Relaxed structures: P-31m Li2ZrF6(10-11) on Pnna BiNbO4(110)

2 cells of Li2ZrF6(10-11) on 1 of BiNbO4(110), with [1-210] along [001]; the film is strained by +3.5% and +1.5% in the plane and −1.0% along its normal. The learned potential PET-MAD placed the film on the substrate, for up to three pairs of terminations. DFT then relaxed up to 6 Å on each side of the interface, with the rest of the substrate held and the rest of the film rigid, and the same atoms of each slab alone.

The interface (16 Bi, 72 F, 24 Li, 16 Nb, 64 O and 12 Zr atoms), relaxed in r2SCAN+rVV10:
204
Lattice="4.9798 0 0 0 12.9813 0 0 0 53.76" pbc="T T F"
O 4.951 7.452 6.572
O 1.916 5.184 7.12
Nb 1.134 6.873 7.748
O 2.35 8.291 7.677
Bi 4.007 9.493 8.143
Bi 1.238 3.616 8.25
O 0.567 11.622 8.168
O 0.025 5.24 8.925
O 0.046 7.923 9.161
O 2.156 0.644 9.454
O 2.816 3.592 9.651
O 2.376 6.385 9.651
Nb 1.3 11.936 9.729
O 2.79 10.632 9.849
Nb 3.675 5.336 10.345
O 0.215 10.104 10.641
Bi 3.459 1.558 10.848
O 4.88 12.608 10.872
Bi 1.176 8.18 11.041
O 0.019 3.952 11.444
O 4.531 6.694 11.455
Nb 3.807 10.958 11.774
O 2.64 12.563 12.003
O 2.587 5.03 12.07
O 2.02 2.169 12.367
O 2.587 9.771 12.559
Nb 1.245 3.966 12.824
O 0.417 8.29 13.247
O 0.025 11.033 13.171
Bi 1.369 0.345 13.597
Bi 3.859 6.836 13.597
O 0.417 5.382 13.947
O 0.025 2.638 14.022
Nb 1.245 9.705 14.369
O 2.465 3.843 14.608
O 2.073 11.462 14.791
O 2.907 0.967 14.957
O 2.515 8.586 15.139
Nb 3.735 2.724 15.378
O 4.955 9.79 15.725
O 4.563 7.047 15.801
Bi 1.121 5.593 16.151
Bi 3.611 12.084 16.151
O 4.563 4.139 16.501
O 4.955 1.396 16.576
Nb 3.735 8.462 16.923
O 2.515 2.6 17.162
O 2.907 10.219 17.345
O 2.073 12.705 17.511
O 2.465 7.343 17.693
Nb 1.245 1.481 17.932
O 0.025 8.547 18.279
O 0.417 5.804 18.355
Bi 3.859 4.35 18.705
Bi 1.369 10.841 18.705
O 0.025 0.153 19.13
O 0.417 2.896 19.055
Nb 1.245 7.22 19.477
O 2.465 1.357 19.716
O 2.073 8.976 19.898
O 2.907 11.462 20.064
O 2.515 6.1 20.247
Nb 3.735 0.238 20.486
O 4.955 7.305 20.833
O 4.563 4.561 20.908
Bi 1.121 3.107 21.258
Bi 3.611 9.598 21.258
O 4.563 1.653 21.608
O 4.955 11.891 21.684
Nb 3.742 5.972 22.035
O 2.463 0.178 22.238
O 2.938 7.756 22.497
O 2.434 4.91 22.834
O 2.317 10.315 22.816
Nb 1.251 11.991 23.013
O 4.977 6.071 23.414
O 0.399 3.271 23.453
Bi 3.83 1.811 23.862
O 0.04 10.422 23.928
Bi 1.504 8.287 23.974
O 0.232 0.196 24.196
Nb 1.202 4.68 24.587
O 2.46 12.145 24.862
O 2.028 6.413 25.136
Nb 3.734 10.806 25.205
O 2.429 3.568 25.316
O 2.888 9.133 25.464
O 4.793 4.714 25.919
O 4.481 1.904 26.026
Bi 1.029 0.358 26.521
Bi 3.749 6.543 26.559
O 4.74 11.392 26.595
Nb 3.56 3.208 27.232
O 2.165 2.101 27.637
O 2.834 5.085 27.741
F 0.62 6.474 27.975
F 2.651 12.106 28.128
O 4.646 3.037 28.628
F 0.26 0.266 28.792
F 3.091 7.379 28.823
Li 1.294 2.247 29.36
F 4.646 10.432 29.526
Zr 1.75 5.876 29.56
Li 4.261 8.522 29.633
Zr 3.761 12.262 29.784
F 2.22 3.917 29.891
F 2.991 1.106 30.149
F 0.894 7.809 30.104
Li 3.862 2.893 30.41
F 0 5.287 30.386
Li 1.507 9.513 30.589
F 2.189 11.337 30.668
F 3.202 8.831 31.135
F 0.574 2.195 31.172
F 2.491 6.062 31.454
F 4.689 12.373 31.593
F 3.172 3.239 32.204
Li 4.079 5.22 32.242
F 0.618 9.77 32.211
Li 1.421 11.644 32.436
F 2.268 0.529 32.742
F 4.807 7.056 32.732
Zr 1.494 2.404 32.958
Zr 3.96 8.877 33.008
F 0.718 4.285 33.058
F 3.141 10.721 33.195
Li 1.527 6.125 33.388
Li 3.952 12.646 33.442
F 4.846 1.499 33.774
F 2.32 7.968 33.751
F 3.158 5.298 34.208
F 0.668 11.789 34.208
F 2.325 2.477 34.808
F 4.814 8.967 34.808
F 0.646 6.264 35.25
F 3.136 12.755 35.25
Li 3.992 1.631 35.537
Li 1.502 8.121 35.537
F 4.807 3.532 35.83
F 2.317 10.023 35.83
Zr 3.987 5.377 36.054
Zr 1.497 11.867 36.054
F 0.674 0.729 36.28
F 3.163 7.22 36.28
Li 1.492 2.629 36.571
Li 3.982 9.12 36.571
F 2.343 4.495 36.856
F 4.833 10.986 36.856
F 3.158 1.788 37.3
F 0.668 8.278 37.3
F 4.814 5.457 37.9
F 2.325 11.947 37.9
F 0.646 2.753 38.342
F 3.136 9.244 38.342
Li 1.502 4.611 38.629
Li 3.992 11.102 38.629
F 4.807 0.022 38.922
F 2.317 6.513 38.922
Zr 3.987 1.866 39.146
Zr 1.497 8.357 39.146
F 3.163 3.709 39.372
F 0.674 10.2 39.372
Li 3.982 5.609 39.663
Li 1.492 12.1 39.663
F 2.343 0.985 39.948
F 4.833 7.475 39.948
F 0.668 4.768 40.392
F 3.158 11.259 40.392
F 4.814 1.946 40.992
F 2.325 8.437 40.992
F 3.15 5.746 41.447
F 0.66 12.237 41.447
Li 1.497 1.107 41.783
Li 3.987 7.597 41.783
F 2.334 2.984 42.016
F 4.824 9.475 42.016
Zr 1.525 4.824 42.214
Zr 4.015 11.314 42.214
F 3.196 0.17 42.495
F 0.706 6.661 42.495
Li 3.991 2.028 42.82
Li 1.501 8.519 42.82
F 4.855 3.96 43.017
F 2.365 10.451 43.017
F 0.675 1.31 43.549
F 3.165 7.8 43.549
F 2.329 4.892 44.092
F 4.819 11.383 44.092
F 3.09 2.276 44.58
F 0.6 8.766 44.58
Li 4.036 4.062 44.704
Li 1.546 10.552 44.704
F 4.694 5.967 45.219
F 2.205 12.457 45.219
Zr 1.436 1.403 45.481
Zr 3.926 7.893 45.481
F 0.63 3.3 45.641
F 3.12 9.791 45.641
Li 1.374 5.336 45.658
Li 3.864 11.827 45.658
F 4.837 0.354 46.123
F 2.347 6.844 46.123
F 2.292 1.634 47.177
F 4.782 8.125 47.177

The strained slab of P-31m Li2ZrF6(10-11) alone (72 F, 24 Li and 12 Zr atoms), relaxed in r2SCAN+rVV10:
108
Lattice="4.9798 0 0 0 12.9813 0 0 0 33.6" pbc="T T F"
F 0.723 5.62 7.22
F 3.213 12.111 7.22
F 0.655 0.362 8.296
F 3.145 6.853 8.296
Li 1.618 1.888 8.725
Li 4.108 8.379 8.725
F 2.364 3.933 8.777
F 4.854 10.424 8.777
Zr 1.552 5.824 8.929
Zr 4.041 12.315 8.929
F 3.272 1.256 9.188
F 0.782 7.747 9.188
Li 3.939 3.164 9.695
Li 1.45 9.655 9.695
F 4.873 4.958 9.822
F 2.384 11.449 9.822
F 0.671 2.337 10.303
F 3.16 8.828 10.303
F 2.314 5.92 10.862
F 4.804 12.411 10.862
F 3.124 3.268 11.383
F 0.634 9.759 11.383
Li 3.983 5.203 11.586
Li 1.493 11.693 11.586
F 2.287 0.567 11.903
F 4.777 7.057 11.902
Zr 1.472 2.408 12.181
Zr 3.962 8.898 12.181
F 0.659 4.246 12.387
F 3.148 10.736 12.387
Li 1.497 6.125 12.619
Li 3.987 12.615 12.619
F 4.824 1.491 12.95
F 2.334 7.981 12.95
F 3.16 5.289 13.405
F 0.67 11.78 13.405
F 2.326 2.467 14.005
F 4.816 8.958 14.005
F 0.648 6.255 14.447
F 3.138 12.745 14.447
Li 3.994 1.622 14.734
Li 1.504 8.113 14.734
F 4.808 3.523 15.027
F 2.319 10.014 15.027
Zr 3.988 5.368 15.251
Zr 1.498 11.858 15.251
F 0.675 0.72 15.477
F 3.165 7.211 15.477
Li 1.493 2.62 15.768
Li 3.983 9.111 15.768
F 2.344 4.486 16.053
F 4.834 10.977 16.053
F 3.16 1.779 16.497
F 0.67 8.269 16.497
F 4.816 5.448 17.097
F 2.326 11.938 17.097
F 0.648 2.744 17.539
F 3.138 9.235 17.539
Li 1.504 4.602 17.826
Li 3.994 11.093 17.826
F 4.808 0.013 18.119
F 2.319 6.504 18.119
Zr 3.988 1.857 18.343
Zr 1.498 8.348 18.343
F 3.165 3.701 18.569
F 0.675 10.191 18.569
Li 3.983 5.601 18.861
Li 1.493 12.091 18.861
F 2.344 0.976 19.145
F 4.834 7.466 19.145
F 0.67 4.759 19.589
F 3.16 11.25 19.589
F 4.816 1.937 20.189
F 2.326 8.428 20.189
F 3.151 5.737 20.644
F 0.661 12.228 20.644
Li 1.498 1.097 20.98
Li 3.988 7.588 20.98
F 2.336 2.975 21.213
F 4.826 9.466 21.213
Zr 1.526 4.814 21.411
Zr 4.016 11.305 21.411
F 3.197 0.161 21.692
F 0.707 6.652 21.692
Li 3.992 2.019 22.017
Li 1.502 8.51 22.017
F 4.856 3.951 22.214
F 2.366 10.442 22.214
F 0.677 1.301 22.746
F 3.167 7.791 22.746
F 2.33 4.883 23.289
F 4.82 11.374 23.289
F 3.091 2.267 23.777
F 0.601 8.757 23.777
Li 4.037 4.053 23.901
Li 1.548 10.543 23.901
F 4.696 5.958 24.417
F 2.206 12.448 24.417
Zr 1.438 1.394 24.678
Zr 3.928 7.884 24.678
F 0.631 3.291 24.838
F 3.121 9.782 24.838
Li 1.376 5.327 24.855
Li 3.866 11.818 24.855
F 4.838 0.345 25.32
F 2.349 6.835 25.32
F 2.294 1.625 26.374
F 4.784 8.116 26.374

The interface (16 Bi, 72 F, 24 Li, 16 Nb, 64 O and 12 Zr atoms), relaxed in r2SCAN+rVV10:
204
Lattice="4.9798 0 0 0 12.9813 0 0 0 53.76" pbc="T T F"
O 2.701 7.806 6.75
O 1.851 5.003 6.94
Nb 1.764 6.742 7.761
O 0.609 11.084 8.123
Bi 1.321 3.369 8.163
O 4.892 0.908 8.539
Bi 4.024 9.758 8.508
O 0.518 7.924 8.655
O 0.309 5.023 9.065
Nb 0.982 12.615 9.23
O 2.842 6.51 9.29
O 2.352 0.944 9.369
O 2.902 3.639 9.528
O 2.862 11.163 9.882
Nb 3.858 5.176 10.281
O 4.702 9.601 10.597
Bi 3.663 1.546 10.829
O 0.176 12.51 10.896
Bi 1.153 8.132 10.992
O 4.566 6.671 11.338
O 4.83 3.904 11.468
Nb 3.674 11.015 11.705
O 2.43 5.125 11.845
O 2.91 12.761 12.148
O 2.008 2.264 12.218
O 2.456 9.81 12.452
Nb 1.245 3.966 12.726
O 0.417 8.29 13.149
O 0.025 11.033 13.074
Bi 1.369 0.345 13.499
Bi 3.859 6.836 13.499
O 0.417 5.382 13.849
O 0.025 2.638 13.925
Nb 1.245 9.705 14.271
O 2.465 3.843 14.511
O 2.073 11.462 14.693
O 2.907 0.967 14.859
O 2.515 8.586 15.041
Nb 3.735 2.724 15.28
O 4.955 9.79 15.627
O 4.563 7.047 15.703
Bi 1.121 5.593 16.053
Bi 3.611 12.084 16.053
O 4.563 4.139 16.403
O 4.955 1.396 16.478
Nb 3.735 8.462 16.825
O 2.515 2.6 17.065
O 2.907 10.219 17.247
O 2.073 12.705 17.413
O 2.465 7.343 17.595
Nb 1.245 1.481 17.834
O 0.025 8.547 18.181
O 0.417 5.804 18.257
Bi 3.859 4.35 18.607
Bi 1.369 10.841 18.607
O 0.025 0.153 19.032
O 0.417 2.896 18.957
Nb 1.245 7.22 19.379
O 2.465 1.357 19.619
O 2.073 8.976 19.801
O 2.907 11.462 19.967
O 2.515 6.1 20.149
Nb 3.735 0.238 20.388
O 4.955 7.305 20.735
O 4.563 4.561 20.811
Bi 1.121 3.107 21.161
Bi 3.611 9.598 21.161
O 4.563 1.653 21.511
O 4.955 11.891 21.586
Nb 3.686 5.997 21.904
O 2.506 0.115 22.212
O 2.917 7.727 22.399
O 2.062 10.187 22.509
O 2.438 4.858 22.688
Nb 1.276 11.92 22.955
O 0.421 3.274 23.34
O 4.965 6.029 23.284
Bi 3.816 1.861 23.692
Bi 1.299 8.383 23.759
O 4.751 10.511 23.805
O 0.258 0.328 24.066
Nb 1.15 4.764 24.408
O 2.107 11.719 24.837
O 2.011 6.441 24.933
O 2.431 3.601 25.244
O 2.645 8.952 25.228
Nb 3.887 10.437 25.425
O 4.848 4.795 25.743
O 4.497 2.081 25.886
Bi 0.92 0.259 26.137
Bi 3.687 6.902 26.213
O 4.966 9.24 26.224
O 4.265 11.966 26.642
Nb 3.505 3.478 26.864
O 2.912 5.232 27.426
O 2.356 2.303 27.728
F 2.957 8.149 28.011
F 0.006 3.56 28.294
Li 3.709 12.491 28.483
F 4.781 0.956 28.657
F 0.405 7.003 28.67
Li 1.73 5.547 29.02
F 2.045 0.041 29.105
F 0.004 9.895 29.38
Zr 1.353 2.001 29.49
Zr 4.09 8.132 29.719
F 2.262 3.815 29.771
F 3.167 6.347 30.059
Li 1.573 10.8 30.297
Li 3.963 4.507 30.394
F 2.428 9.054 30.477
F 4.788 2.699 30.629
F 3.242 11.624 30.925
F 0.614 5.392 30.99
F 2.219 1.619 31.293
F 4.891 8.094 31.554
F 0.688 10.806 31.974
F 3.185 4.331 32.139
Li 3.939 2.451 32.272
Li 1.566 8.887 32.311
F 4.79 0.521 32.486
F 2.333 7.053 32.598
Zr 1.489 5.201 32.798
Zr 3.993 11.656 32.782
F 0.719 3.343 33.033
F 3.198 9.802 33.027
Li 1.471 1.461 33.218
Li 4.008 7.908 33.332
F 2.36 12.582 33.541
F 4.857 6.11 33.628
F 3.163 2.285 34.038
F 0.673 8.776 34.038
F 2.329 5.107 34.638
F 4.819 11.597 34.638
F 0.651 1.319 35.08
F 3.141 7.81 35.08
Li 3.997 5.952 35.367
Li 1.507 12.443 35.367
F 4.812 4.051 35.66
F 2.322 10.541 35.66
Zr 3.992 2.206 35.884
Zr 1.502 8.697 35.884
F 3.168 0.363 36.11
F 0.678 6.854 36.11
Li 1.496 4.954 36.401
Li 3.986 11.445 36.401
F 2.348 3.088 36.686
F 4.838 9.579 36.686
F 3.163 5.795 37.13
F 0.673 12.286 37.13
F 4.819 2.127 37.73
F 2.329 8.617 37.73
F 0.651 4.83 38.172
F 3.141 11.32 38.172
Li 1.507 2.972 38.459
Li 3.997 9.463 38.459
F 2.322 1.071 38.752
F 4.812 7.561 38.752
Zr 3.992 5.717 38.976
Zr 1.502 12.207 38.976
F 3.168 3.874 39.202
F 0.678 10.364 39.202
Li 3.986 1.974 39.494
Li 1.496 8.464 39.494
F 4.838 0.108 39.778
F 2.348 6.599 39.778
F 0.673 2.815 40.222
F 3.163 9.306 40.222
F 4.819 5.637 40.822
F 2.329 12.128 40.822
F 3.155 1.837 41.277
F 0.665 8.328 41.277
Li 1.502 6.477 41.613
Li 3.992 12.967 41.613
F 2.339 4.599 41.846
F 4.829 11.09 41.846
Zr 1.53 2.76 42.044
Zr 4.02 9.25 42.044
F 0.71 0.923 42.325
F 3.2 7.413 42.325
Li 3.996 5.555 42.65
Li 1.506 12.046 42.65
F 4.859 3.623 42.847
F 2.37 10.113 42.847
F 0.68 6.273 43.379
F 3.17 12.764 43.379
F 2.333 2.691 43.922
F 4.823 9.182 43.922
F 3.094 5.308 44.41
F 0.605 11.798 44.41
Li 4.041 3.522 44.534
Li 1.551 10.012 44.534
F 4.699 1.617 45.05
F 2.209 8.107 45.05
Zr 1.441 6.18 45.311
Zr 3.931 12.671 45.311
Li 1.379 2.247 45.488
F 0.634 4.283 45.471
Li 3.869 8.738 45.488
F 3.124 10.773 45.471
F 2.352 0.739 45.953
F 4.842 7.23 45.953
F 2.297 5.949 47.007
F 4.787 12.44 47.007
